Relaxed point defects in LuPaO4 (C2/m)

Each is one defect in a periodic cell, named by the atoms that it adds and removes. Nearby atoms may have rearranged, and its site needn't be the most stable one. Unless it was free, the lattice is the bulk crystal's, which may come from another functional.

One interstitial He atom (HeLu12O48Pa12), relaxed in r2SCAN with the lattice free:
73
Lattice="5.1698 -5.6885 6.3933 -5.1698 -5.6885 -6.3933 7.3686 17.0654 -6.3179" pbc="T T T"
O 1.047 7.58 -10.698
Pa 3.328 11.376 -10.372
O 3.962 9.476 -9.199
Pa -0.022 3.791 -8.713
O 2.264 7.581 -8.39
O 0.556 1.911 -7.605
Lu 2.845 5.687 -7.125
O -1.174 -0.001 -6.849
O 5.125 5.687 -6.802
O 5.122 9.473 -6.799
O -2.915 -1.904 -5.936
O 3.361 3.795 -5.903
O 3.361 7.579 -5.903
Lu -0.652 -1.914 -5.607
Lu -0.652 1.912 -5.607
Lu 5.636 3.793 -5.575
Lu 5.636 7.582 -5.575
Lu 5.635 11.376 -5.571
O 1.651 1.911 -5.129
O 1.643 5.687 -5.141
O 7.91 7.583 -5.098
O 7.92 11.376 -5.103
O 7.91 15.168 -5.098
O -0.057 -3.795 -4.344
O -0.061 -0.001 -4.329
O 6.208 5.687 -4.307
O 6.217 9.483 -4.305
Pa 2.241 -0.001 -4.007
Pa 2.23 3.791 -4.022
Pa 8.499 9.48 -3.981
Pa 8.499 13.271 -3.981
O -1.754 -5.69 -3.531
O -1.755 -1.901 -3.535
O 4.516 -0.001 -3.485
O 4.514 3.793 -3.499
O 4.514 7.582 -3.499
O 2.862 5.687 -2.856
O 2.863 -1.896 -2.842
O 2.863 1.894 -2.842
O 9.132 7.587 -2.806
O 9.131 11.376 -2.81
Pa -1.121 -7.585 -2.36
Pa -1.121 -3.794 -2.36
Pa 5.148 1.895 -2.319
Pa 5.136 5.687 -2.334
O 1.161 -3.797 -2.036
O 1.169 -0.001 -2.034
O 7.438 5.687 -2.013
O 7.434 9.482 -1.997
O -0.533 -9.482 -1.243
O -0.543 -5.69 -1.238
O -0.533 -1.897 -1.243
O 5.734 -0.001 -1.2
O 5.726 3.776 -1.212
Lu 1.742 -5.69 -0.77
Lu 1.741 -1.896 -0.767
Lu 1.741 1.894 -0.767
Lu 8.029 3.774 -0.734
Lu 8.029 7.6 -0.734
O 4.017 -1.893 -0.438
O 4.017 1.891 -0.438
O 10.292 7.59 -0.405
He 6.274 5.687 0.026
O 2.255 -3.787 0.457
O 2.252 -0.001 0.461
O 8.551 5.687 0.508
Lu 4.533 -0.001 0.783
O 6.821 3.776 1.264
O 5.113 -1.895 2.049
Pa 7.399 1.895 2.371
O 3.415 -3.79 2.858
Pa 4.049 -5.69 4.03
O 6.33 -1.894 4.357
